Relaxed surfaces of Be2Ge3O8 (C2/m)

Miller indices refer to the conventional cell with roughly a = 54.4 Å, b = 2.8 Å, c = 4.5 Å, beta = 92.3°. A slab's termination, or an adsorbate's site, needn't be the most stable one. Unless it was free, the lattice is the bulk crystal's, which may come from another functional.

A (100) slab (6 Be, 9 Ge and 24 O atoms), relaxed in r2SCAN:
39
Lattice="2.8439 0 0 0 4.4489 0 0 0 39.4959" pbc="T T F"
O 1.422 3.51 7.193
Be 0 4.179 7.275
O 0 1.243 7.683
Be 1.422 2.069 7.779
Be 0 1.224 9.408
O 1.422 2.009 9.572
O 0 4.225 10.042
Ge 1.422 3.365 10.904
O 0 2.495 11.776
O 1.422 0.28 12.259
Ge 0 1.137 13.127
O 1.422 1.988 13.99
O 0 4.213 14.469
Ge 1.422 3.359 15.333
O 0 2.505 16.196
O 1.422 0.28 16.677
Ge 0 1.134 17.541
O 1.422 1.988 18.404
O 0 4.213 18.885
Ge 1.422 3.358 19.748
O 0 2.504 20.611
O 1.422 0.279 21.092
Ge 0 1.133 21.955
O 1.422 1.987 22.819
O 0 4.211 23.3
Ge 1.422 3.357 24.163
O 0 2.503 25.027
O 1.422 0.279 25.506
Ge 0 1.13 26.369
O 1.422 1.987 27.237
O 0 4.221 27.72
Ge 1.422 3.351 28.592
O 0 2.491 29.454
O 1.422 0.258 29.924
Be 0 1.044 30.088
Be 1.422 0.198 31.717
O 0 1.024 31.813
Be 0 2.537 32.22
O 1.422 3.206 32.303
